Relaxed structures from a DFT study of one Ru atom on free-standing monolayer 1H-MoS2 with Re in place of one Mo

They can include metastable forms and reference structures, such as a clean host or a free molecule. Learned potentials proposed many of the starting structures, and made any amorphous part.

A slab (Mo26ReRuS54, net moment 3 μB), relaxed in r2SCAN+rVV10:
82
Lattice="14.2758 8.2421 0 -14.2758 8.2421 0 0 0 17" pbc="T T F"
S -0.016 1.813 6.427
S -3.162 1.857 6.426
S -1.594 4.534 6.431
S -7.935 4.581 6.364
S -4.77 4.585 6.374
S 1.575 4.567 6.383
S 4.754 4.58 6.365
S 7.933 4.587 6.362
S -12.696 7.337 6.374
S -9.52 7.329 6.362
S -6.345 7.33 6.364
S -3.172 7.316 6.372
S -0.009 7.309 6.376
S 3.164 7.315 6.368
S 6.345 7.331 6.366
S 9.522 7.342 6.374
S 12.704 7.359 6.404
S -11.1 10.072 6.367
S -7.926 10.077 6.358
S -4.751 10.08 6.361
S -1.587 10.068 6.367
S 1.578 10.069 6.361
S 4.75 10.07 6.361
S 7.929 10.078 6.371
S -3.162 12.838 6.37
S -0.006 12.826 6.365
S 3.166 12.823 6.36
Mo 1.602 2.735 7.942
Mo -4.785 2.776 7.939
Mo -6.357 5.502 7.929
Mo -3.208 5.489 7.938
Mo 0.012 5.485 7.947
Mo 3.171 5.485 7.932
Mo 6.344 5.497 7.92
Mo 9.517 5.501 7.922
Re -14.241 8.226 7.942
Mo -11.1 8.241 7.925
Mo -7.932 8.248 7.917
Mo -4.759 8.25 7.92
Mo -1.589 8.238 7.93
Mo 1.581 8.24 7.922
Mo 4.752 8.24 7.92
Mo 7.928 8.246 7.929
Mo -9.508 10.989 7.919
Mo -6.34 10.994 7.916
Mo -3.167 10.998 7.921
Mo -0.002 10.99 7.921
Mo 3.163 10.989 7.916
Mo 6.331 10.99 7.92
Mo -1.577 13.749 7.933
Mo 1.585 13.739 7.92
Mo 4.753 13.738 7.917
Mo -1.569 2.716 7.975
Mo 11.096 8.246 7.953
S -4.784 4.592 9.503
S 1.591 4.567 9.502
S 4.764 4.577 9.479
S 7.931 4.58 9.475
S -9.513 7.325 9.476
S -6.35 7.338 9.477
S -3.185 7.334 9.485
S 0.003 7.333 9.487
S 3.168 7.324 9.479
S 6.337 7.327 9.478
S 9.504 7.317 9.49
S 12.719 7.349 9.485
S -11.076 10.069 9.489
S -7.922 10.077 9.474
S -4.756 10.082 9.475
S -1.587 10.076 9.479
S 1.582 10.073 9.476
S 4.746 10.072 9.475
S 7.905 10.079 9.486
S -3.169 12.83 9.48
S 0.003 12.819 9.482
S 3.169 12.82 9.473
S 6.331 12.823 9.477
S 1.593 15.562 9.482
S 0.112 1.758 9.617
S -1.602 4.662 9.605
S 10.989 10.033 9.621
Ru -1.547 2.697 10.642

A slab (Mo26ReRuS54, net moment 3 μB), relaxed in r2SCAN+rVV10:
82
Lattice="14.2758 8.2421 0 -14.2758 8.2421 0 0 0 17" pbc="T T F"
S -0.001 1.807 6.409
S -7.938 4.583 6.368
S -4.761 4.578 6.367
S -1.587 4.576 6.37
S 1.584 4.576 6.37
S 4.758 4.578 6.367
S 7.935 4.583 6.369
S -12.721 7.345 6.43
S -9.529 7.327 6.375
S -6.348 7.329 6.364
S -3.172 7.329 6.365
S -0.001 7.325 6.37
S 3.17 7.329 6.365
S 6.346 7.328 6.364
S 9.527 7.327 6.375
S 12.719 7.346 6.43
S -11.1 10.072 6.376
S -7.933 10.077 6.367
S -4.757 10.079 6.366
S -1.582 10.081 6.374
S 1.58 10.081 6.373
S 4.755 10.079 6.366
S 7.931 10.076 6.367
S 11.098 10.072 6.376
S -3.165 12.833 6.378
S -0.001 12.829 6.394
S 3.163 12.833 6.377
Re -0.001 0.005 7.924
Mo -1.613 2.748 7.931
Mo 1.61 2.748 7.932
Mo 4.763 2.749 7.931
Mo -9.518 5.496 7.933
Mo -6.347 5.497 7.922
Mo -3.175 5.498 7.923
Mo -0.001 5.493 7.928
Mo 3.172 5.498 7.923
Mo 6.345 5.497 7.922
Mo 9.516 5.496 7.933
Mo -7.931 8.244 7.923
Mo -4.76 8.244 7.92
Mo -1.588 8.244 7.925
Mo 1.586 8.244 7.925
Mo 4.757 8.244 7.92
Mo 7.929 8.244 7.923
Mo -6.345 10.992 7.923
Mo -3.173 10.992 7.927
Mo -0.001 10.99 7.941
Mo 3.171 10.992 7.926
Mo 6.342 10.992 7.922
Mo 9.511 10.992 7.931
Mo -11.097 8.246 7.951
Mo 11.095 8.246 7.952
Mo -1.586 13.735 7.951
Mo 1.584 13.735 7.951
S -3.186 1.84 9.499
S -0.002 1.84 9.5
S 3.183 1.839 9.499
S -7.929 4.579 9.482
S -4.763 4.586 9.48
S -1.593 4.586 9.483
S 1.59 4.586 9.483
S 4.761 4.585 9.48
S 7.926 4.579 9.482
S -9.5 7.327 9.493
S -6.344 7.329 9.477
S -3.176 7.33 9.479
S -0.001 7.328 9.481
S 3.174 7.329 9.479
S 6.341 7.329 9.477
S 9.497 7.327 9.493
S -7.926 10.075 9.482
S -4.761 10.073 9.479
S -1.591 10.071 9.487
S 1.589 10.071 9.487
S 4.759 10.073 9.479
S 7.924 10.075 9.482
S -3.182 12.812 9.494
S -0.001 12.818 9.511
S 3.18 12.812 9.494
S -12.565 7.272 9.644
S 12.564 7.273 9.644
Ru 0 16.417 10.636

A slab (Mo26ReRuS54, net moment 3 μB), relaxed in r2SCAN+rVV10:
82
Lattice="14.2758 8.2421 0 -14.2758 8.2421 0 0 0 17" pbc="T T F"
S -3.171 1.841 6.509
S 3.169 1.841 6.505
S -4.769 4.582 6.484
S -1.582 4.553 6.502
S 1.581 4.554 6.5
S 4.766 4.585 6.481
S -9.525 7.318 6.512
S -6.345 7.329 6.483
S -3.173 7.318 6.484
S 0 7.313 6.491
S 3.172 7.32 6.487
S 6.344 7.334 6.486
S 9.523 7.322 6.516
S -7.92 10.08 6.484
S -4.739 10.086 6.501
S -1.588 10.076 6.517
S 1.59 10.075 6.518
S 4.737 10.089 6.508
S 7.918 10.081 6.492
S -6.32 12.831 6.501
S 6.316 12.829 6.506
S -0.001 1.76 6.585
S -3.125 12.846 6.578
S -0.002 12.844 6.647
S 3.116 12.849 6.589
S -1.534 15.554 6.674
S 1.542 15.562 6.655
Mo -4.774 2.76 8.049
Mo 4.774 2.761 8.043
Mo -6.352 5.499 8.045
Mo -3.177 5.487 8.044
Mo 3.175 5.488 8.043
Mo 6.349 5.5 8.043
Mo -7.922 8.25 8.045
Mo -4.757 8.239 8.042
Mo -1.591 8.221 8.05
Mo 4.755 8.241 8.047
Mo -6.339 10.992 8.05
Mo -1.596 2.748 8.086
Mo 1.594 2.749 8.083
Mo -9.517 5.502 8.091
Mo 0 5.484 8.053
Mo 9.513 5.498 8.089
Mo 1.588 8.222 8.052
Mo 7.92 8.249 8.051
Mo -11.072 8.276 8.071
Mo 11.07 8.276 8.075
Mo 0.001 10.941 8.088
Mo -3.173 10.98 8.087
Mo 3.165 10.978 8.093
Mo 6.336 10.994 8.057
Re 0.017 0.016 8.21
Mo -1.585 13.712 8.224
Mo 1.562 13.749 8.219
S -3.212 1.871 9.63
S 3.216 1.874 9.625
S -7.919 4.579 9.62
S -4.769 4.59 9.602
S -1.592 4.591 9.618
S 1.591 4.59 9.617
S 4.768 4.588 9.599
S 7.914 4.574 9.616
S -9.477 7.348 9.626
S -6.34 7.33 9.599
S -3.181 7.313 9.601
S -0.002 7.31 9.606
S 3.177 7.311 9.602
S 6.338 7.328 9.602
S 9.478 7.341 9.628
S -1.601 10.017 9.631
S 1.597 10.016 9.636
S -7.922 10.081 9.601
S -4.772 10.058 9.616
S 4.767 10.059 9.622
S 7.921 10.08 9.608
S 0.001 1.86 9.676
S -3.221 12.789 9.689
S 3.201 12.801 9.679
S 12.518 7.433 9.805
S -12.504 7.458 9.829
S -0.023 12.594 9.849
Ru 0.012 14.674 10.519

A slab (Mo26ReRuS54, net moment 3 μB), relaxed in r2SCAN+rVV10:
82
Lattice="14.2758 8.2421 0 -14.2758 8.2421 0 0 0 17" pbc="T T F"
S -7.944 4.586 6.494
S -4.756 4.579 6.52
S 1.577 4.578 6.514
S 4.769 4.587 6.489
S 7.95 4.598 6.505
S -9.544 7.335 6.504
S -6.353 7.329 6.488
S -3.173 7.302 6.506
S -0.007 7.3 6.505
S 3.176 7.325 6.486
S 6.366 7.338 6.506
S -11.097 10.066 6.509
S -7.924 10.079 6.484
S -4.757 10.07 6.486
S -1.588 10.06 6.489
S 1.585 10.065 6.484
S 4.752 10.079 6.488
S 7.932 10.071 6.52
S -3.177 12.829 6.514
S 0.009 12.819 6.509
S 3.151 12.839 6.504
S -3.154 1.82 6.646
S -1.59 4.521 6.585
S -12.754 7.363 6.588
S 9.565 7.358 6.585
S -0.033 1.794 6.667
S 12.705 7.372 6.666
Mo 3.183 5.501 8.049
Mo -7.937 8.248 8.046
Mo -4.763 8.241 8.046
Mo 1.587 8.236 8.045
Mo 4.757 8.246 8.046
Mo -9.499 10.997 8.048
Mo -6.339 10.992 8.045
Mo -3.173 10.977 8.049
Mo 0.002 10.969 8.048
Mo 3.163 10.991 8.046
Mo -4.799 2.77 8.092
Mo 1.631 2.76 8.074
Mo -9.528 5.501 8.056
Mo -6.362 5.507 8.053
Mo -3.184 5.497 8.091
Mo 0.005 5.495 8.091
Mo 6.35 5.5 8.055
Mo -1.589 8.234 8.054
Mo -11.1 8.25 8.087
Mo 7.923 8.251 8.091
Mo 6.325 10.997 8.053
Mo -4.756 13.732 8.092
Mo -1.575 13.691 8.074
Mo 1.581 13.729 8.087
Mo -1.6 2.739 8.221
Re -14.267 8.236 8.215
Mo 11.106 8.257 8.221
S -7.946 4.587 9.609
S -4.802 4.618 9.636
S 1.621 4.606 9.628
S 4.769 4.585 9.606
S -9.507 7.326 9.621
S -6.355 7.339 9.603
S -3.181 7.343 9.62
S 0.004 7.341 9.619
S 3.176 7.331 9.602
S 6.325 7.325 9.62
S -11.049 10.091 9.629
S -7.919 10.077 9.602
S -4.761 10.067 9.602
S -1.587 10.061 9.606
S 1.589 10.061 9.602
S 4.742 10.076 9.603
S 7.875 10.091 9.637
S -6.356 12.81 9.619
S -3.179 12.776 9.628
S 0.012 12.764 9.629
S 3.178 12.812 9.621
S -1.59 4.626 9.684
S -12.669 7.314 9.679
S 9.475 7.306 9.683
S 0.191 1.937 9.819
S -1.582 15.347 9.821
S -3.366 1.944 9.856
Ru 12.716 9.141 10.516

A slab (Mo26ReRuS54, net moment 3 μB), relaxed in r2SCAN+rVV10:
82
Lattice="14.2758 8.2421 0 -14.2758 8.2421 0 0 0 17" pbc="T T F"
S -12.482 7.206 6.595
S 3.134 1.868 6.825
S -7.88 4.549 6.814
S 4.752 4.576 6.792
S 7.923 4.581 6.808
S -9.452 7.307 6.766
S -6.321 7.292 6.801
S -3.169 7.314 6.821
S -0.007 7.331 6.808
S 3.172 7.339 6.783
S 6.356 7.329 6.821
S -7.94 10.065 6.783
S -4.77 10.067 6.783
S -1.587 10.08 6.792
S 1.588 10.085 6.783
S 4.8 10.069 6.801
S -0.051 12.836 6.825
S 3.221 12.774 6.766
S -4.722 4.521 6.895
S -1.592 4.564 6.916
S 1.564 4.579 6.86
S 9.526 7.337 6.916
S 7.999 10.071 6.895
S -3.184 12.839 6.86
S -0.029 1.891 6.97
S 12.623 7.321 6.97
S -3.095 1.786 7.103
Re -14.047 8.11 8.111
Mo -9.486 5.476 8.334
Mo -11.056 8.21 8.3
Mo -7.91 8.23 8.34
Mo 1.588 8.263 8.344
Mo -6.362 10.976 8.344
Mo 3.192 10.977 8.34
Mo 1.637 13.711 8.3
Mo -6.33 5.486 8.393
Mo -3.176 5.533 8.431
Mo 3.185 5.523 8.352
Mo 6.326 5.481 8.362
Mo 9.461 5.469 8.418
Mo -0.006 5.555 8.418
Mo -4.764 8.246 8.354
Mo 4.752 8.244 8.353
Mo 7.895 8.225 8.431
Mo -1.584 8.264 8.362
Mo -9.519 10.982 8.351
Mo -3.192 10.964 8.352
Mo 0.005 10.994 8.351
Mo 6.36 10.98 8.393
Mo -4.747 2.74 8.515
Mo 1.593 2.801 8.474
Mo -1.63 13.703 8.474
Mo -1.551 2.913 8.657
Mo 10.977 8.128 8.656
S -12.643 7.299 9.823
Ru -0.872 0.503 9.887
S -7.935 4.581 9.931
S 4.748 4.567 9.911
S -9.495 7.311 9.883
S -6.343 7.336 9.919
S 6.279 7.301 9.937
S -3.183 7.395 9.937
S 0.014 7.402 9.934
S 3.169 7.353 9.906
S -11.07 10.033 9.914
S -7.936 10.056 9.901
S -4.784 10.062 9.906
S -1.581 10.088 9.911
S 1.598 10.086 9.9
S 4.75 10.067 9.919
S -6.404 12.77 9.934
S 0.051 12.812 9.914
S 3.196 12.809 9.883
S -4.771 4.62 10.003
S 1.644 4.698 9.951
S 7.889 10.063 10.003
S -3.247 12.711 9.951
S -3.186 1.839 10.149
S -1.607 4.8 10.066
S 9.315 7.233 10.066
S 0.091 2.446 10.405
S -2.073 15.182 10.405

A slab (Mo26ReRuS54, net moment 3 μB), relaxed in r2SCAN+rVV10:
82
Lattice="14.2758 8.2421 0 -14.2758 8.2421 0 0 0 17" pbc="T T F"
S -0.109 2.115 6.904
S -7.805 4.543 6.932
S -4.724 4.632 6.94
S 4.695 4.554 6.943
S 7.85 4.566 6.936
S 1.548 4.655 6.949
S -1.624 4.828 6.892
S -9.424 7.273 6.94
S -6.322 7.348 6.936
S 3.157 7.34 6.939
S 6.313 7.284 6.933
S 9.418 7.314 6.917
S 12.528 7.302 6.917
S -0.002 7.439 6.936
S -3.183 7.451 6.933
S 4.839 9.997 6.933
S -7.984 10.071 6.945
S -4.814 10.1 6.936
S 1.61 10.113 6.945
S 7.956 10.058 6.939
S -1.583 10.164 6.944
S 3.451 12.648 6.858
S -3.324 12.781 6.88
S 1.835 15.349 6.911
S 3.086 1.788 6.968
S -3.195 1.916 6.978
S 0.052 12.939 7.017
Ru -0.785 0.653 8.501
Mo 4.69 2.726 8.5
Mo -4.769 2.793 8.5
Mo 1.509 2.828 8.501
Mo -1.641 3.107 8.501
Mo -9.365 5.41 8.5
Mo -6.286 5.518 8.5
Mo 3.14 5.521 8.5
Mo 6.283 5.468 8.5
Mo 9.424 5.484 8.5
Mo -3.179 5.643 8.5
Mo -0.033 5.632 8.5
Mo -11.004 8.162 8.5
Mo -7.903 8.234 8.5
Mo 4.767 8.201 8.5
Mo 7.883 8.216 8.5
Mo 10.935 8.223 8.501
Mo -4.777 8.298 8.5
Mo -1.591 8.346 8.5
Mo 1.594 8.296 8.5
Mo 3.291 10.913 8.5
Mo -6.404 10.995 8.5
Mo -3.235 11.015 8.5
Mo 0.024 11.045 8.5
Mo 6.403 10.955 8.5
Mo 2.043 13.493 8.5
Mo -1.865 13.633 8.5
Re 0.168 15.108 8.501
S 3.086 1.788 10.033
S -3.195 1.916 10.023
S 0.052 12.939 9.984
S -0.108 2.115 10.098
S -7.805 4.543 10.068
S -4.724 4.632 10.06
S 4.696 4.555 10.058
S 7.85 4.566 10.064
S 1.548 4.656 10.052
S -1.624 4.828 10.109
S -9.423 7.273 10.06
S -6.322 7.348 10.064
S 3.157 7.34 10.061
S 6.313 7.284 10.067
S 9.417 7.314 10.083
S 12.527 7.302 10.085
S -0.002 7.439 10.064
S -3.183 7.451 10.067
S 4.839 9.997 10.067
S -7.984 10.071 10.055
S -4.814 10.1 10.064
S 1.61 10.113 10.055
S 7.955 10.058 10.061
S -1.583 10.164 10.056
S 3.451 12.648 10.142
S -3.325 12.78 10.12
S 1.836 15.348 10.091

A slab (Mo26ReRuS54, net moment 3 μB), relaxed in r2SCAN+rVV10:
82
Lattice="14.2758 8.2421 0 -14.2758 8.2421 0 0 0 17" pbc="T T F"
S 9.324 7.22 6.628
S 4.71 4.55 6.814
S -7.932 4.578 6.791
S -4.755 4.602 6.85
S -9.529 7.33 6.818
S -3.174 7.34 6.801
S -0.007 7.309 6.815
S 3.147 7.28 6.798
S 6.286 7.308 6.776
S -6.352 7.353 6.779
S -7.972 10.078 6.798
S -4.763 10.095 6.782
S -1.587 10.078 6.787
S 1.602 10.053 6.776
S 4.762 10.058 6.784
S 7.954 10.104 6.827
S -6.388 12.787 6.777
S -3.126 12.846 6.827
S 0.025 12.818 6.847
S 3.181 12.818 6.807
S 3.108 1.824 6.884
S 1.539 4.508 6.888
S -1.592 4.577 6.899
S -12.689 7.329 6.91
S -3.17 1.93 6.96
S -1.478 15.555 6.993
S -0.096 1.746 7.111
Mo 10.911 8.146 8.18
Mo -6.368 5.539 8.349
Mo 6.312 5.478 8.341
Mo 9.471 5.471 8.32
Mo 1.59 8.235 8.349
Mo 4.731 8.222 8.343
Mo 7.877 8.22 8.32
Mo -4.766 8.272 8.341
Mo 0.027 10.949 8.345
Mo -6.368 10.983 8.343
Mo -3.175 10.998 8.348
Mo 3.185 10.969 8.342
Mo 4.74 2.737 8.39
Mo -0.007 5.528 8.424
Mo 3.149 5.472 8.389
Mo -3.176 5.564 8.41
Mo -11.07 8.222 8.428
Mo -7.931 8.253 8.352
Mo -1.591 8.263 8.356
Mo 6.336 10.984 8.351
Mo 1.644 13.707 8.415
Mo 4.773 13.725 8.361
Mo 1.568 2.72 8.499
Mo -4.796 2.826 8.462
Mo -1.524 13.676 8.465
Mo -1.637 2.933 8.64
Re 0.164 16.344 8.631
S 4.755 4.577 9.931
S 7.903 4.566 9.893
S -4.829 4.715 9.947
S -9.455 7.303 9.935
S 3.163 7.322 9.917
S 6.311 7.311 9.893
S 9.454 7.295 9.853
S -6.347 7.366 9.904
S -3.192 7.407 9.928
S 0.005 7.388 9.931
Ru 12.063 8.786 9.881
S 1.612 10.048 9.904
S 7.884 10.046 9.918
S -7.927 10.072 9.92
S -4.769 10.092 9.899
S -1.589 10.083 9.906
S 4.756 10.052 9.9
S 0.086 12.688 9.949
S -3.213 12.811 9.916
S 3.23 12.766 9.932
S 6.349 12.814 9.91
S 1.585 4.599 9.992
S -11.065 10.063 9.999
S 0 1.807 10.108
S -1.578 4.803 10.063
S -12.49 7.235 10.063
S -3.3 2.437 10.372
S -1.086 15.168 10.355

A slab (Mo26ReRuS54, net moment 3 μB), relaxed in r2SCAN+rVV10:
82
Lattice="14.2758 8.2421 0 -14.2758 8.2421 0 0 0 17" pbc="T T F"
S -3.114 2.406 6.527
S 9.085 6.981 6.512
S 6.125 7.194 6.835
S 7.988 10.043 6.801
S -7.913 4.615 6.914
S -4.761 4.844 6.852
S 4.738 10.04 6.912
S 1.564 4.526 7.027
S 4.693 4.508 6.991
S -1.533 4.676 6.994
S -9.495 7.333 7.004
S -0.005 7.335 7.024
S 3.1 7.27 6.985
S -6.337 7.419 6.988
S -3.144 7.417 6.997
S -11.109 10.043 7.034
S 1.593 10.048 7.002
S -7.943 10.073 7.02
S -4.727 10.111 7.024
S -1.559 10.093 7.033
S -6.406 12.721 6.974
S -3.085 12.842 7.039
S 3.19 12.81 6.989
S 0.022 1.713 7.074
S 0.039 12.808 7.072
S 1.613 15.542 7.079
S -1.534 15.57 7.189
Mo 10.235 8.751 7.391
Mo -4.725 2.991 8.3
Mo 7.749 8.088 8.279
Mo 6.384 10.966 8.396
Mo -1.6 2.782 8.474
Mo -9.476 5.474 8.523
Mo 6.28 5.457 8.505
Mo -6.332 5.557 8.493
Mo -3.175 5.576 8.518
Mo 4.721 8.195 8.485
Mo 3.209 10.962 8.521
Mo -4.79 13.703 8.451
Mo 1.583 2.704 8.598
Mo 0.011 5.504 8.581
Mo 3.147 5.454 8.566
Mo -11.056 8.217 8.593
Mo 1.586 8.223 8.569
Mo -7.919 8.257 8.57
Mo -4.74 8.283 8.568
Mo -1.572 8.267 8.588
Mo -9.53 10.966 8.585
Mo -6.35 10.978 8.575
Mo -3.138 11.013 8.591
Mo 0.047 10.96 8.591
Mo 1.657 13.698 8.607
Mo -1.489 13.72 8.691
Re 0.107 16.396 8.704
Ru 11.561 8.099 9.031
S 8.013 10.018 9.82
S -3.234 1.933 9.944
S 9.481 7.367 9.855
S -4.761 4.62 10.047
S 6.33 7.308 10.033
S 4.85 10.05 10.011
S 6.405 12.75 10.015
S -0.046 1.823 10.119
S -1.609 4.574 10.076
S 1.576 4.55 10.142
S 4.749 4.566 10.12
S 7.927 4.61 10.066
S -9.459 7.277 10.122
S -6.328 7.335 10.106
S 0.007 7.327 10.145
S 3.184 7.306 10.101
S -3.167 7.35 10.128
S 1.658 10.046 10.121
S -7.926 10.073 10.144
S -4.742 10.099 10.138
S 3.268 12.764 10.109
S -3.213 12.859 10.121
S -12.552 7.277 10.185
S -11.095 10.051 10.158
S -1.561 10.086 10.154
S 0.108 12.733 10.181
S -1.176 15.361 10.488

A slab (Mo26ReRuS54, net moment 3 μB), relaxed in r2SCAN+rVV10:
82
Lattice="14.2758 8.2421 0 -14.2758 8.2421 0 0 0 17" pbc="T T F"
S -3.107 2.023 6.912
S 4.662 4.486 6.932
S 1.553 4.551 6.943
S -4.724 4.734 6.883
S -1.55 4.693 6.915
S -12.473 7.243 6.899
S 6.064 7.171 6.858
S 9.203 7.203 6.883
S -9.414 7.273 6.936
S 3.069 7.286 6.936
S -6.3 7.364 6.939
S -3.147 7.41 6.938
S -0.018 7.377 6.935
S -11.074 10.016 6.937
S -7.928 10.042 6.936
S 4.781 10.031 6.947
S -4.736 10.125 6.947
S -1.575 10.139 6.945
S 1.609 10.075 6.94
S -6.445 12.759 6.938
S 0.089 12.805 6.941
S 3.264 12.768 6.94
S 6.417 12.773 6.946
S -1.286 15.526 6.925
S 0.074 1.774 7
S 8.008 9.966 7.018
S -3.159 12.921 6.973
Mo 1.629 2.714 8.502
Mo -1.524 2.932 8.501
Mo -4.711 3.035 8.5
Mo -9.432 5.448 8.501
Mo 3.11 5.449 8.502
Mo 6.193 5.403 8.5
Mo 9.386 5.441 8.5
Mo -6.301 5.539 8.501
Mo -3.141 5.592 8.502
Mo 0 5.553 8.502
Mo 7.51 7.96 8.499
Re -13.933 8.1 8.501
Mo -10.985 8.174 8.502
Mo -7.882 8.231 8.502
Mo 4.637 8.175 8.501
Mo -4.728 8.296 8.502
Mo -1.577 8.31 8.502
Mo 1.55 8.252 8.502
Ru 12.082 8.641 8.499
Mo 9.848 8.767 8.498
Mo -9.527 10.925 8.502
Mo 6.379 10.94 8.5
Mo -6.371 10.966 8.501
Mo 0.044 11.001 8.502
Mo 3.213 10.955 8.501
Mo -3.155 11.061 8.501
Mo -1.461 13.748 8.501
Mo 1.711 13.699 8.502
S 0.074 1.774 10.004
S 8.008 9.965 9.981
S -3.16 12.922 10.028
S -3.107 2.021 10.087
S 4.663 4.487 10.07
S 1.553 4.551 10.06
S -4.724 4.733 10.119
S -1.551 4.692 10.088
S -12.473 7.243 10.104
S 6.065 7.172 10.142
S 9.204 7.204 10.115
S -9.413 7.273 10.068
S 3.07 7.286 10.067
S -6.3 7.364 10.064
S -3.147 7.41 10.066
S -0.018 7.377 10.069
S -11.074 10.016 10.067
S -7.927 10.043 10.067
S 4.782 10.031 10.054
S -4.736 10.126 10.056
S -1.575 10.14 10.059
S 1.61 10.075 10.064
S -6.445 12.761 10.063
S 0.089 12.805 10.062
S 3.264 12.768 10.064
S 6.417 12.772 10.056
S -1.287 15.527 10.075

A slab (Mo26ReRuS54, net moment 3 μB), relaxed in r2SCAN+rVV10:
82
Lattice="14.2758 8.2421 0 -14.2758 8.2421 0 0 0 17" pbc="T T F"
S 0.001 1.886 5.822
S -12.628 7.298 5.817
S -7.908 4.569 5.928
S -4.741 4.559 5.937
S -1.583 4.588 5.909
S 1.604 4.595 5.897
S 4.778 4.587 5.913
S -9.487 7.319 5.9
S -6.326 7.316 5.927
S -3.158 7.325 5.929
S 0.016 7.334 5.924
S 3.189 7.334 5.928
S 6.369 7.329 5.929
S 9.57 7.333 5.944
S 11.111 10.029 5.935
S -11.074 10.079 5.878
S -7.909 10.07 5.912
S -4.746 10.069 5.918
S -1.564 10.075 5.925
S 1.59 10.079 5.933
S 4.777 10.07 5.933
S 7.956 10.071 5.936
S -6.327 12.825 5.923
S -3.164 12.829 5.911
S -0.01 12.817 5.905
S 3.194 12.806 5.907
S -1.559 15.571 5.898
Re -14.195 8.27 7.265
Mo -1.575 2.737 7.443
Mo 1.596 2.74 7.42
Mo -11.097 8.239 7.425
Mo 1.588 13.745 7.431
Mo -9.506 5.495 7.468
Mo -6.327 5.487 7.488
Mo -3.156 5.489 7.482
Mo 0.015 5.49 7.465
Mo 3.185 5.49 7.471
Mo 6.361 5.493 7.479
Mo -7.921 8.239 7.472
Mo -4.745 8.241 7.482
Mo -1.571 8.243 7.483
Mo 1.599 8.245 7.487
Mo 4.777 8.239 7.487
Mo 7.96 8.241 7.483
Mo 11.184 8.202 7.519
Mo -9.503 10.987 7.457
Mo -6.331 10.989 7.474
Mo -3.157 10.99 7.465
Mo 0.005 11.005 7.488
Mo 3.183 10.991 7.482
Mo 6.363 10.986 7.49
Mo 9.543 10.969 7.497
Mo -4.74 13.737 7.486
Mo -1.576 13.769 7.469
S -0.012 1.726 8.926
S 1.474 15.591 8.941
S -3.108 1.794 9.048
S 1.593 4.546 9.01
S -7.925 4.582 9.039
S -4.735 4.568 9.046
S -1.563 4.558 9.018
S 4.768 4.569 9.025
S -9.534 7.332 9.013
S -6.336 7.326 9.037
S -3.158 7.324 9.039
S 0.014 7.316 9.035
S 3.186 7.318 9.037
S 6.369 7.321 9.04
S 9.556 7.318 9.041
S -11.105 10.064 8.991
S -7.925 10.072 9.024
S -4.743 10.079 9.031
S -1.578 10.081 9.038
S 1.594 10.085 9.043
S 4.77 10.074 9.042
S -6.332 12.816 9.037
S -3.151 12.826 9.019
S 3.167 12.841 9.013
S -0.003 12.898 9.04
S 7.952 10.064 9.05
Ru -1.244 15.564 9.428
S 11.879 7.027 11.183

A slab (Mo26ReRuS54, net moment 3 μB), relaxed in r2SCAN+rVV10:
82
Lattice="14.2758 8.2421 0 -14.2758 8.2421 0 0 0 17" pbc="T T F"
S -0.001 2.12 6.748
S 12.44 7.183 6.749
S -12.508 7.221 6.796
S 3.179 1.848 6.944
S -7.929 4.577 6.925
S -4.767 4.578 6.93
S -1.608 4.629 6.929
S 1.6 4.632 6.931
S 4.753 4.589 6.922
S 7.906 4.574 6.92
S -9.491 7.326 6.925
S -6.346 7.32 6.921
S -3.184 7.342 6.92
S -0.008 7.35 6.919
S 6.325 7.328 6.921
S 9.463 7.32 6.929
S 3.166 7.351 6.918
S -7.94 10.075 6.924
S -4.784 10.066 6.918
S -1.598 10.073 6.921
S 1.58 10.08 6.924
S 4.763 10.077 6.921
S 7.928 10.081 6.93
S -3.212 12.782 6.931
S -0.011 12.807 6.943
S 3.186 12.798 6.925
S -3.18 1.836 6.967
Re -0.051 0.03 7.524
Mo -4.767 2.752 8.497
Mo -1.592 2.818 8.499
Mo 1.603 2.812 8.494
Mo 4.757 2.76 8.485
Mo -9.509 5.489 8.482
Mo -6.348 5.494 8.484
Mo -3.19 5.523 8.483
Mo -0.007 5.535 8.483
Mo 3.179 5.531 8.479
Mo 6.33 5.498 8.48
Mo 9.479 5.48 8.483
Mo -11.057 8.246 8.492
Mo -7.92 8.24 8.481
Mo -4.772 8.244 8.479
Mo 7.897 8.243 8.482
Mo 11.039 8.212 8.499
Mo -1.596 8.253 8.48
Mo 1.579 8.257 8.48
Mo 4.75 8.252 8.479
Mo -6.362 10.988 8.48
Mo -3.201 10.966 8.479
Mo -0.012 10.984 8.484
Mo 3.179 10.98 8.481
Mo 6.343 10.992 8.484
Mo -1.633 13.689 8.493
Mo 1.605 13.693 8.492
Ru -0.078 0.047 9.774
S -3.174 1.832 10.04
S 3.175 1.848 10.033
S -7.93 4.578 10.043
S -4.766 4.587 10.046
S -1.613 4.646 10.043
S 1.606 4.646 10.038
S 4.752 4.592 10.041
S 7.904 4.572 10.042
S -9.482 7.326 10.041
S -6.344 7.324 10.041
S -3.185 7.346 10.04
S 6.321 7.327 10.04
S 9.446 7.316 10.043
S -0.007 7.353 10.042
S 3.167 7.352 10.04
S -7.937 10.075 10.04
S -4.783 10.065 10.04
S -1.601 10.072 10.041
S 1.581 10.078 10.04
S 4.761 10.074 10.041
S 7.92 10.075 10.046
S -3.221 12.77 10.038
S -0.013 12.809 10.033
S 3.19 12.79 10.041
S -12.479 7.204 10.197
S -1.891 15.377 10.25
S 0.013 2.193 10.252
